Relaxed structures from a DFT study of these cases:
- a Si vacancy with added 3 H near the interface of SiO2 on Si(001) (model 3)
- a Si vacancy near the interface of SiO2 on Si(001) (model 3)

They can include metastable forms and reference structures, such as a clean host or a free molecule. Learned potentials proposed many of the starting structures, and made any amorphous part.

A periodic cell (H9O69Si132, net moment 1 μB), relaxed in r2SCAN:
210
Lattice="10.8886 0 0 0 10.8886 0 0.5359 0.1607 30.0152" pbc="T T T"
O 2.807 8.191 0.136
O 8.316 2.704 0.228
Si 4.387 4.108 0.624
Si 1.65 7.101 0.589
Si 3.928 9.313 0.607
Si 1.279 1.286 0.705
Si 7.444 7.378 0.748
Si 9.131 9.098 0.726
Si 7.244 1.563 0.755
Si 9.43 3.775 0.813
Si 2.808 5.411 1.836
Si 8.317 5.519 1.945
Si 5.571 8.208 1.926
Si 2.827 0.034 1.951
Si 5.668 2.768 2.037
Si 0.083 8.206 1.95
Si 8.292 10.843 2.079
Si 0.04 2.622 2.162
Si 4.214 6.761 3.245
Si 4.222 1.383 3.312
Si 1.481 4.088 3.311
Si 1.45 9.567 3.325
Si 6.977 4.163 3.373
Si 9.707 6.788 3.359
Si 6.834 9.564 3.393
Si 9.624 1.266 3.499
Si 2.843 8.151 4.616
Si 5.524 0.037 4.75
Si 2.849 2.734 4.677
Si 8.282 2.739 4.736
Si 0.153 5.432 4.724
Si 5.552 5.463 4.699
Si 8.272 8.163 4.674
Si 0.138 10.844 4.795
Si 1.512 6.815 6.05
Si 4.164 9.512 6.045
Si 1.494 1.369 6.073
Si 6.907 1.395 6.089
Si 4.204 4.092 6.056
Si 9.667 4.072 6.081
Si 6.922 6.813 6.06
Si 9.624 9.493 6.092
Si 5.553 2.746 7.439
Si 11.011 2.707 7.441
Si 8.29 5.44 7.416
Si 2.854 5.452 7.426
Si 11.012 8.145 7.422
Si 5.546 8.168 7.409
Si 2.826 10.877 7.425
Si 8.277 10.901 7.425
Si 4.185 1.369 8.763
Si 9.643 1.352 8.815
Si 1.486 4.075 8.772
Si 6.935 4.09 8.798
Si 4.21 6.808 8.807
Si 9.661 6.786 8.781
Si 1.463 9.518 8.794
Si 6.898 9.541 8.76
Si 2.835 2.718 10.135
Si 11.025 5.42 10.135
Si 8.279 8.175 10.085
Si 5.529 10.9 10.109
Si 8.28 2.724 10.176
Si 5.585 5.446 10.164
Si 2.83 8.169 10.165
Si 11.003 10.868 10.173
Si 1.496 1.349 11.515
Si 6.87 1.343 11.487
Si 4.204 4.07 11.496
Si 9.676 4.088 11.521
Si 1.495 6.758 11.518
Si 6.952 6.847 11.487
Si 9.613 9.488 11.497
Si 4.174 9.58 11.507
Si 8.359 5.533 12.84
Si 10.946 8.067 12.836
Si 5.58 8.237 12.802
Si 8.204 10.843 12.816
Si 5.44 2.618 12.855
Si 11.051 2.72 12.863
Si 2.906 5.433 12.897
Si 2.808 10.884 12.942
H 7.431 4.701 13.635
H 6.252 3.472 13.755
Si 9.581 1.335 14.073
Si 1.395 9.416 14.141
Si 1.568 4.039 14.248
Si 4.276 6.908 14.187
Si 9.661 6.771 14.346
Si 6.891 9.518 14.267
Si 4.172 1.336 14.359
H 7.543 3.635 15.298
Si 10.862 10.763 15.398
Si 2.799 8.161 15.535
Si 11.099 5.366 15.615
Si 8.275 8.186 15.649
Si 8.503 2.584 15.727
Si 3.1 2.947 15.732
Si 5.592 10.896 15.691
Si 5.704 5.948 15.769
O 1.069 0.886 16.081
Si 10.221 3.627 16.909
Si 4.24 4.619 16.867
Si 1.794 6.526 16.914
Si 3.999 9.626 16.888
Si 9.413 9.733 16.933
Si 7.284 1.089 17.019
O 2.457 2.52 17.241
Si 0.922 1.977 17.27
Si 6.924 7.213 17.324
O 2.976 5.521 17.442
O 8.31 10.799 17.536
H 3.085 10.561 17.601
O 5.034 3.97 18.131
O 1.102 7.165 18.244
O 10.046 8.966 18.236
O 6.755 1.954 18.302
H 9.848 4.009 18.285
Si 5.378 8.594 18.422
O 0.402 1.157 18.57
Si 6.323 3.395 18.903
O 7.567 4.45 18.889
O 9.566 6.424 18.963
Si 10.641 7.649 18.977
Si 7.987 6.017 19.139
O 5.941 9.895 19.268
O 4.775 7.558 19.558
Si 10.956 1.21 20.149
O 5.851 3.16 20.417
O 9.358 1.154 20.485
O 11.045 8.104 20.478
O 0.681 2.593 20.684
O 7.717 6.307 20.727
O 4.658 0.823 20.82
Si 5.644 10.438 20.767
O 0.72 10.753 20.788
O 3.262 2.997 21.023
Si 4.57 7.691 21.166
Si 4.721 2.379 21.263
O 1.585 4.977 21.415
Si 10.938 9.416 21.42
O 7.049 10.913 21.385
O 3.045 7.277 21.508
Si 8.613 0.253 21.625
Si 1.783 3.357 21.577
O 4.931 9.222 21.582
O 9.357 9.703 21.66
O 5.527 6.696 21.998
Si 7.019 6.115 22.182
Si 2.343 6.075 22.332
O 7 4.562 22.658
O 5.207 2.551 22.8
O 0.785 9.147 22.823
O 8.771 0.983 23.051
O 1.525 2.832 23.079
O 3.493 5.242 23.113
O 7.736 6.975 23.355
O 1.368 6.681 23.462
Si 6.218 3.513 23.625
H 1.981 3.241 23.823
Si 0.68 8.041 23.991
O 10.04 7.706 24.3
Si 8.103 1.205 24.499
O 7.221 2.563 24.462
O 5.358 4.382 24.689
Si 3.928 5.122 24.656
Si 8.585 7.205 24.712
O 7.195 10.793 24.897
O 2.755 4.201 25.306
O 4.031 6.579 25.334
O 1.372 8.599 25.321
O 9.324 1.414 25.536
O 8.689 5.794 25.519
O 7.961 8.36 25.67
O 5.443 8.823 25.705
Si 6.888 9.552 25.905
H 2.834 10.596 25.858
O 0.756 2.689 26.149
Si 4.551 7.661 26.422
Si 2.16 9.438 26.453
Si 10.16 2.227 26.646
Si 2.035 3.563 26.605
O 9.353 3.597 26.986
Si 8.96 5.174 26.991
O 3.272 8.411 27.078
O 3.114 2.607 27.328
O 5.283 4.147 27.419
O 6.929 10.182 27.404
O 5.416 6.829 27.522
O 1.633 4.782 27.577
O 1.116 9.967 27.574
O 5.37 1.44 27.727
O 10.179 6.022 27.675
O 7.603 5.34 27.847
O 10.366 1.193 27.884
Si 4.563 2.81 28.008
Si 6.018 5.436 28.099
Si 6.149 0.223 28.475
Si 0.574 5.525 28.541
Si 11.023 10.764 28.58
O 9.906 9.735 29.163
O 1.367 6.727 29.273
H 7.689 7.306 29.33
O 5.095 10.18 29.281
O 7.211 0.918 29.469
O 4.403 3.101 29.595
O 10.906 4.443 29.596
H 2.324 2.37 29.703
O 5.747 5.355 29.703
O 0.931 0.325 29.91

A periodic cell (H9O69Si132, charge -1), relaxed in r2SCAN:
210
Lattice="10.8886 0 0 0 10.8886 0 0.5359 0.1607 30.0152" pbc="T T T"
O 2.806 8.183 0.137
O 8.316 2.696 0.23
Si 4.385 4.104 0.631
Si 1.65 7.094 0.596
Si 3.926 9.306 0.614
Si 1.279 1.278 0.711
Si 9.131 9.093 0.73
Si 7.24 1.558 0.762
Si 9.43 3.766 0.817
Si 7.444 7.371 0.752
Si 2.807 5.404 1.843
Si 8.319 5.511 1.949
Si 5.57 8.2 1.931
Si 2.825 0.025 1.958
Si 5.666 2.763 2.043
Si 0.082 8.199 1.955
Si 8.289 10.836 2.084
Si 10.926 2.612 2.167
Si 4.221 1.374 3.319
Si 1.48 4.077 3.318
Si 4.215 6.754 3.253
Si 1.449 9.556 3.333
Si 6.979 4.155 3.379
Si 9.707 6.779 3.364
Si 6.833 9.555 3.399
Si 9.623 1.256 3.506
Si 2.843 8.142 4.625
Si 2.849 2.724 4.684
Si 8.281 2.729 4.743
Si 0.152 5.422 4.73
Si 5.555 5.454 4.706
Si 8.272 8.154 4.681
Si 5.523 0.028 4.757
Si 0.137 10.834 4.802
Si 1.494 1.359 6.082
Si 6.906 1.384 6.097
Si 4.208 4.08 6.061
Si 9.667 4.061 6.089
Si 1.512 6.803 6.057
Si 6.923 6.804 6.069
Si 4.164 9.503 6.054
Si 9.625 9.482 6.099
Si 5.552 2.733 7.45
Si 11.01 2.695 7.449
Si 2.86 5.44 7.429
Si 8.29 5.428 7.425
Si 11.012 8.132 7.431
Si 5.546 8.16 7.42
Si 2.827 10.868 7.436
Si 8.278 10.889 7.433
Si 9.641 1.338 8.825
Si 4.187 1.356 8.78
Si 1.497 4.059 8.773
Si 6.936 4.077 8.807
Si 4.209 6.797 8.816
Si 9.663 6.771 8.791
Si 1.463 9.507 8.802
Si 6.901 9.529 8.771
Si 11.042 5.403 10.133
Si 8.279 8.158 10.098
Si 5.538 10.891 10.125
Si 2.831 2.703 10.152
Si 8.281 2.713 10.186
Si 5.582 5.433 10.171
Si 2.83 8.159 10.174
Si 11.002 10.854 10.184
Si 1.49 1.332 11.533
Si 6.874 1.337 11.51
Si 4.199 4.063 11.508
Si 9.704 4.066 11.514
Si 1.493 6.748 11.528
Si 6.953 6.825 11.498
Si 9.61 9.475 11.508
Si 4.181 9.565 11.516
Si 8.376 5.491 12.822
Si 10.933 8.045 12.848
Si 5.582 8.217 12.816
Si 8.227 10.843 12.83
Si 5.436 2.616 12.871
Si 11.024 2.673 12.89
Si 2.902 5.427 12.91
Si 2.81 10.865 12.949
H 7.504 4.543 13.543
H 6.266 3.435 13.793
Si 1.398 9.391 14.145
Si 9.535 1.336 14.153
Si 1.546 4.032 14.238
Si 4.264 6.908 14.211
Si 6.886 9.522 14.26
Si 4.167 1.325 14.367
Si 9.648 6.737 14.356
H 6.727 5.101 15.191
Si 10.869 10.747 15.376
Si 8.268 2.768 15.498
Si 2.792 8.154 15.544
Si 11.07 5.323 15.637
Si 8.267 8.186 15.642
Si 3.074 2.945 15.724
Si 5.625 10.924 15.696
Si 5.694 5.955 15.813
O 1.073 0.864 16.079
Si 10.077 3.534 16.79
Si 7.389 1.175 16.927
Si 4.223 4.603 16.881
Si 1.777 6.506 16.908
Si 4.005 9.649 16.866
Si 9.421 9.739 16.915
Si 0.859 1.992 17.229
O 2.397 2.55 17.223
Si 6.915 7.258 17.348
O 2.974 5.523 17.454
O 8.338 10.827 17.502
H 3.086 10.584 17.574
O 5.019 3.927 18.133
H 9.732 3.949 18.168
O 1.097 7.161 18.242
O 10.03 8.962 18.232
O 6.834 1.97 18.266
Si 5.367 8.627 18.419
O 0.38 1.171 18.556
Si 6.34 3.377 18.874
O 7.537 4.483 18.91
O 9.565 6.417 18.966
Si 10.633 7.647 18.962
Si 7.979 6.04 19.135
O 5.935 9.909 19.29
O 4.753 7.587 19.558
Si 10.94 1.219 20.125
O 5.869 3.114 20.394
O 9.346 1.17 20.492
O 11.036 8.103 20.47
O 0.675 2.593 20.684
O 7.728 6.338 20.736
Si 5.633 10.443 20.783
O 0.701 10.76 20.773
O 4.628 0.813 20.851
O 3.267 3.017 21
Si 4.719 2.38 21.243
Si 4.564 7.7 21.162
O 1.578 4.979 21.413
Si 10.921 9.421 21.396
O 7.031 10.934 21.412
O 3.039 7.287 21.518
Si 8.602 0.261 21.619
Si 1.785 3.358 21.557
O 4.935 9.221 21.606
O 9.339 9.706 21.645
O 5.515 6.69 21.989
Si 7.014 6.126 22.172
Si 2.332 6.08 22.326
O 7.001 4.57 22.65
O 5.191 2.573 22.787
O 0.764 9.156 22.808
O 8.778 0.972 23.059
O 1.547 2.83 23.067
O 3.479 5.248 23.115
O 7.713 6.98 23.367
O 1.352 6.686 23.456
Si 6.212 3.522 23.608
H 2.017 3.243 23.797
Si 0.666 8.051 23.973
O 10.028 7.717 24.298
O 7.211 2.564 24.445
Si 8.094 1.207 24.492
O 5.359 4.391 24.681
Si 3.926 5.124 24.651
Si 8.576 7.211 24.711
O 7.185 10.799 24.903
O 2.76 4.199 25.31
O 4.026 6.579 25.335
O 1.364 8.61 25.303
O 9.307 1.422 25.542
O 8.692 5.802 25.523
O 7.953 8.363 25.677
O 5.435 8.825 25.714
Si 6.881 9.556 25.908
H 2.83 10.599 25.859
O 0.75 2.687 26.148
Si 4.541 7.662 26.423
Si 2.149 9.439 26.443
Si 10.153 2.229 26.646
Si 2.029 3.562 26.601
O 9.352 3.603 26.989
Si 8.955 5.179 26.994
O 3.257 8.409 27.071
O 3.104 2.607 27.333
O 5.276 4.144 27.419
O 6.923 10.183 27.409
O 5.402 6.827 27.526
O 1.621 4.782 27.57
O 1.101 9.965 27.562
O 5.36 1.437 27.731
O 10.171 6.025 27.688
O 7.593 5.341 27.841
O 10.36 1.194 27.883
Si 4.555 2.809 28.011
Si 6.009 5.435 28.1
Si 6.142 0.222 28.481
Si 0.569 5.52 28.546
Si 11.018 10.763 28.578
O 9.904 9.734 29.165
O 1.367 6.718 29.278
H 7.691 7.3 29.333
O 5.089 10.176 29.285
O 7.204 0.919 29.471
O 4.4 3.101 29.597
O 10.906 4.431 29.595
H 2.329 2.365 29.716
O 5.743 5.351 29.703
O 0.937 0.322 29.9

A periodic cell (H9O69Si132, charge +1), relaxed in HSE06:
210
Lattice="10.8886 0 0 0 10.8886 0 0.5359 0.1607 30.0152" pbc="T T T"
O 2.813 8.174 0.176
O 8.311 2.696 0.271
Si 4.39 4.106 0.634
Si 1.656 7.084 0.613
Si 3.931 9.297 0.635
Si 1.279 1.262 0.723
Si 9.136 9.088 0.748
Si 7.24 1.552 0.777
Si 9.428 3.762 0.844
Si 7.451 7.362 0.788
Si 2.816 5.402 1.859
Si 8.315 5.502 1.984
Si 0.082 8.189 1.969
Si 5.572 8.192 1.952
Si 2.818 10.897 1.978
Si 5.659 2.755 2.05
Si 8.29 10.83 2.097
Si 0.043 2.603 2.179
Si 4.217 1.367 3.325
Si 1.484 4.072 3.322
Si 4.214 6.748 3.267
Si 1.444 9.544 3.347
Si 6.965 4.14 3.397
Si 9.71 6.774 3.378
Si 6.834 9.55 3.408
Si 9.624 1.248 3.513
Si 2.84 8.133 4.632
Si 2.846 2.718 4.686
Si 8.278 2.714 4.747
Si 0.156 5.414 4.732
Si 5.544 5.446 4.716
Si 8.271 8.149 4.682
Si 0.133 10.825 4.809
Si 5.521 10.911 4.758
Si 4.16 9.498 6.049
Si 1.493 1.353 6.076
Si 6.906 1.369 6.101
Si 4.193 4.075 6.068
Si 9.666 4.053 6.078
Si 1.509 6.795 6.061
Si 6.919 6.798 6.062
Si 9.62 9.473 6.101
Si 5.549 2.726 7.434
Si 11.005 2.688 7.435
Si 2.843 5.437 7.439
Si 8.287 5.421 7.404
Si 11.01 8.128 7.426
Si 5.54 8.15 7.404
Si 2.824 10.861 7.424
Si 8.276 10.872 7.439
Si 9.648 1.331 8.81
Si 4.184 1.353 8.754
Si 1.471 4.049 8.774
Si 6.934 4.074 8.779
Si 4.203 6.802 8.805
Si 9.65 6.761 8.774
Si 1.461 9.502 8.791
Si 6.885 9.509 8.767
Si 2.834 2.7 10.122
Si 8.262 2.696 10.147
Si 5.57 5.415 10.136
Si 11.021 5.423 10.133
Si 8.287 8.145 10.089
Si 5.524 10.883 10.096
Si 2.825 8.161 10.163
Si 11.007 10.851 10.169
Si 1.512 1.329 11.498
Si 6.868 1.323 11.467
Si 9.679 4.014 11.512
Si 4.19 4.064 11.476
Si 1.495 6.745 11.518
Si 6.89 6.821 11.496
Si 9.608 9.473 11.487
Si 4.173 9.574 11.495
Si 8.549 5.684 12.685
Si 5.488 2.661 12.813
Si 10.941 8.059 12.816
Si 5.562 8.246 12.816
Si 8.208 10.832 12.797
Si 11.084 2.691 12.858
Si 2.915 5.436 12.891
Si 2.838 10.896 12.933
H 6.378 3.586 13.57
Si 9.623 1.29 14.041
Si 1.406 9.423 14.129
Si 1.579 4.037 14.226
Si 4.238 6.943 14.197
Si 4.219 1.375 14.339
Si 6.892 9.524 14.253
Si 9.661 6.771 14.412
H 7.69 3.621 15.036
H 6.755 5.276 14.957
Si 10.886 10.756 15.384
Si 2.789 8.197 15.532
Si 8.551 2.579 15.635
Si 11.131 5.35 15.61
Si 3.102 2.952 15.715
Si 5.718 6.001 15.743
Si 8.241 8.2 15.661
Si 5.603 10.909 15.672
O 1.07 0.885 16.083
Si 4.264 4.623 16.823
Si 10.221 3.62 16.876
Si 1.812 6.549 16.897
Si 4.002 9.659 16.877
Si 9.425 9.744 16.905
Si 7.301 1.121 16.962
O 2.457 2.534 17.213
Si 0.927 1.981 17.268
O 3.033 5.573 17.375
Si 6.905 7.244 17.358
O 8.339 10.842 17.468
H 3.091 10.612 17.564
O 5.064 3.984 18.077
O 6.794 1.999 18.233
H 9.793 4.017 18.228
O 1.098 7.153 18.222
O 10.058 8.965 18.188
Si 5.361 8.629 18.433
O 0.406 1.19 18.575
Si 6.339 3.412 18.875
O 7.57 4.479 18.873
O 9.564 6.447 18.946
Si 10.647 7.663 18.96
Si 7.995 6.033 19.158
O 5.935 9.925 19.258
O 4.756 7.596 19.558
Si 10.967 1.24 20.161
O 5.848 3.155 20.371
O 11.059 8.14 20.442
O 9.374 1.19 20.505
O 0.699 2.624 20.678
O 7.742 6.305 20.741
O 4.656 0.836 20.808
Si 5.649 10.461 20.765
O 0.729 10.777 20.781
O 3.272 3.022 21.009
Si 4.723 2.392 21.243
Si 4.579 7.715 21.174
O 1.602 4.998 21.43
Si 10.942 9.44 21.402
O 7.059 10.938 21.357
O 3.063 7.291 21.523
Si 8.62 0.269 21.623
Si 1.799 3.38 21.58
O 4.946 9.244 21.578
O 9.359 9.719 21.618
O 5.554 6.725 21.982
Si 7.034 6.127 22.197
Si 2.353 6.097 22.351
O 6.986 4.576 22.665
O 5.219 2.561 22.769
O 0.772 9.16 22.805
O 8.767 0.955 23.067
O 1.546 2.836 23.072
O 3.496 5.264 23.135
O 7.756 6.972 23.369
O 1.371 6.712 23.463
Si 6.213 3.513 23.622
H 1.976 3.25 23.825
Si 0.68 8.071 23.989
O 10.048 7.731 24.316
O 7.218 2.557 24.442
Si 8.096 1.201 24.508
O 5.34 4.353 24.693
Si 3.924 5.116 24.676
Si 8.6 7.218 24.729
O 7.186 10.801 24.926
O 2.74 4.207 25.32
O 1.385 8.649 25.299
O 4.05 6.564 25.359
O 9.316 1.428 25.54
O 8.715 5.814 25.542
O 7.96 8.371 25.676
O 5.445 8.814 25.736
Si 6.883 9.554 25.927
H 2.85 10.619 25.91
O 0.755 2.679 26.166
Si 4.549 7.654 26.445
Si 2.163 9.448 26.465
Si 2.029 3.558 26.617
Si 10.156 2.225 26.654
O 9.359 3.6 26.998
Si 8.966 5.176 27.008
O 3.26 8.401 27.078
O 3.116 2.613 27.339
O 5.296 4.136 27.441
O 6.916 10.181 27.427
O 1.617 4.761 27.601
O 5.402 6.82 27.553
O 1.105 9.952 27.585
O 10.177 6.013 27.716
O 5.358 1.434 27.771
O 10.354 1.176 27.882
O 7.602 5.346 27.851
Si 4.56 2.811 28.026
Si 6.021 5.431 28.115
Si 6.144 0.217 28.503
Si 0.572 5.509 28.57
Si 11.016 10.755 28.585
O 9.91 9.727 29.192
O 1.379 6.699 29.307
O 5.104 10.173 29.325
H 7.701 7.272 29.375
O 7.206 0.91 29.497
O 4.386 3.115 29.61
O 10.905 4.443 29.64
H 2.363 2.347 29.747
O 5.759 5.344 29.721
O 0.926 0.327 29.911

A periodic cell (H9O69Si132, net moment 1 μB), relaxed in HSE06:
210
Lattice="10.8886 0 0 0 10.8886 0 0.5359 0.1607 30.0152" pbc="T T T"
O 2.818 8.176 0.171
O 8.318 2.697 0.267
Si 4.397 4.111 0.641
Si 1.662 7.087 0.619
Si 3.936 9.299 0.639
Si 1.288 1.268 0.728
Si 7.246 1.556 0.782
Si 9.434 3.764 0.846
Si 7.459 7.368 0.789
Si 9.144 9.094 0.753
Si 2.823 5.406 1.864
Si 2.826 0.011 1.979
Si 8.324 5.506 1.981
Si 0.09 8.192 1.973
Si 5.579 8.196 1.954
Si 5.667 2.759 2.055
Si 8.296 10.834 2.101
Si 0.048 2.605 2.182
Si 4.224 1.37 3.328
Si 1.49 4.074 3.327
Si 4.223 6.752 3.272
Si 6.978 4.147 3.396
Si 9.716 6.776 3.381
Si 1.453 9.548 3.351
Si 6.841 9.553 3.414
Si 9.63 1.252 3.519
Si 2.847 8.136 4.637
Si 2.855 2.72 4.691
Si 8.286 2.722 4.75
Si 0.162 5.417 4.738
Si 5.557 5.449 4.718
Si 8.277 8.15 4.688
Si 5.528 0.027 4.763
Si 0.141 10.828 4.812
Si 1.5 1.356 6.082
Si 6.913 1.377 6.102
Si 4.207 4.078 6.068
Si 9.672 4.057 6.088
Si 1.516 6.799 6.065
Si 6.927 6.799 6.071
Si 4.168 9.501 6.055
Si 9.628 9.476 6.105
Si 5.559 2.732 7.442
Si 11.015 2.692 7.443
Si 2.858 5.438 7.435
Si 8.294 5.423 7.419
Si 11.012 8.125 7.433
Si 5.549 8.156 7.413
Si 2.83 10.863 7.431
Si 8.282 10.88 7.436
Si 9.652 1.334 8.813
Si 4.192 1.355 8.76
Si 1.487 4.062 8.772
Si 6.939 4.075 8.797
Si 4.211 6.801 8.809
Si 9.659 6.764 8.789
Si 1.465 9.502 8.794
Si 6.904 9.515 8.768
Si 2.839 2.705 10.122
Si 11.023 5.402 10.138
Si 8.272 8.136 10.1
Si 5.534 10.883 10.099
Si 8.286 2.704 10.163
Si 5.582 5.433 10.152
Si 2.827 8.157 10.167
Si 11.006 10.848 10.171
Si 1.512 1.332 11.495
Si 6.877 1.327 11.467
Si 4.198 4.067 11.475
Si 9.671 4.059 11.519
Si 1.488 6.744 11.518
Si 6.939 6.799 11.512
Si 9.611 9.462 11.486
Si 4.181 9.569 11.495
Si 5.492 2.661 12.817
Si 11.068 2.699 12.836
Si 8.361 5.485 12.835
Si 10.937 8.053 12.833
Si 5.574 8.224 12.797
Si 8.21 10.823 12.794
Si 2.912 5.433 12.888
Si 2.84 10.896 12.928
H 6.381 3.586 13.577
Si 9.624 1.289 14.032
Si 1.408 9.423 14.113
Si 1.566 4.034 14.218
Si 4.241 6.94 14.191
Si 6.888 9.511 14.246
Si 4.215 1.376 14.334
Si 9.636 6.748 14.339
H 7.652 3.593 15.045
H 6.737 5.243 15.003
Si 10.883 10.748 15.373
Si 2.785 8.192 15.522
Si 8.539 2.567 15.628
Si 11.107 5.366 15.583
Si 8.253 8.178 15.638
Si 3.093 2.956 15.707
Si 5.6 10.903 15.662
Si 5.7 5.994 15.758
O 1.062 0.871 16.094
Si 4.242 4.626 16.833
Si 10.213 3.627 16.851
Si 1.793 6.542 16.88
Si 3.999 9.654 16.87
Si 9.412 9.732 16.886
Si 7.299 1.111 16.953
O 2.446 2.535 17.208
Si 0.914 1.988 17.253
Si 6.904 7.254 17.346
O 3.002 5.563 17.39
O 8.33 10.828 17.469
H 3.092 10.604 17.567
O 5.038 3.977 18.092
O 6.785 1.994 18.227
H 9.789 4.014 18.209
O 1.085 7.155 18.211
O 10.041 8.965 18.187
Si 5.363 8.63 18.424
O 0.397 1.211 18.576
Si 6.327 3.407 18.865
O 7.554 4.478 18.876
O 9.556 6.441 18.949
Si 10.635 7.66 18.944
Si 7.981 6.037 19.14
O 5.931 9.922 19.268
O 4.758 7.598 19.56
Si 10.956 1.244 20.153
O 5.849 3.142 20.37
O 11.048 8.135 20.432
O 9.362 1.19 20.505
O 0.686 2.617 20.701
O 7.734 6.309 20.733
O 4.645 0.83 20.823
Si 5.642 10.457 20.769
O 0.716 10.777 20.771
O 3.268 3.021 21.01
Si 4.72 2.389 21.239
Si 4.579 7.714 21.17
O 1.596 4.993 21.437
Si 10.932 9.436 21.385
O 7.049 10.939 21.372
O 3.062 7.289 21.523
Si 8.612 0.267 21.62
Si 1.796 3.375 21.584
O 4.942 9.241 21.589
O 9.351 9.717 21.616
O 5.549 6.724 21.989
Si 7.033 6.129 22.186
Si 2.351 6.096 22.349
O 6.989 4.577 22.66
O 5.212 2.568 22.769
O 0.767 9.159 22.79
O 8.77 0.952 23.066
O 1.558 2.838 23.083
O 3.493 5.264 23.136
O 7.759 6.97 23.364
O 1.369 6.714 23.462
Si 6.213 3.517 23.614
H 1.995 3.258 23.827
Si 0.68 8.077 23.977
O 10.048 7.74 24.314
O 7.217 2.559 24.435
Si 8.098 1.205 24.504
O 5.346 4.359 24.69
Si 3.929 5.12 24.673
Si 8.6 7.221 24.722
O 7.189 10.805 24.928
O 2.749 4.211 25.325
O 1.389 8.662 25.283
O 4.054 6.569 25.353
O 9.318 1.437 25.535
O 8.723 5.819 25.539
O 7.957 8.373 25.67
O 5.445 8.821 25.739
Si 6.885 9.559 25.928
H 2.857 10.622 25.909
O 0.759 2.684 26.168
Si 4.549 7.657 26.443
Si 2.162 9.453 26.457
Si 2.034 3.563 26.62
Si 10.158 2.23 26.652
O 9.362 3.607 26.993
Si 8.971 5.184 27.006
O 3.256 8.4 27.07
O 3.121 2.617 27.341
O 5.301 4.139 27.438
O 6.921 10.185 27.427
O 1.622 4.769 27.599
O 5.4 6.822 27.55
O 1.101 9.956 27.572
O 10.183 6.018 27.714
O 5.362 1.436 27.77
O 7.604 5.354 27.843
O 10.355 1.179 27.876
Si 4.566 2.815 28.029
Si 6.023 5.435 28.115
Si 6.149 0.22 28.507
Si 0.576 5.513 28.574
Si 11.021 10.76 28.584
O 9.918 9.733 29.193
O 1.383 6.701 29.31
O 5.107 10.174 29.321
H 7.709 7.285 29.373
O 7.211 0.915 29.496
O 4.395 3.121 29.61
O 10.906 4.438 29.631
O 5.764 5.347 29.718
H 2.371 2.356 29.754
O 0.942 0.336 29.897
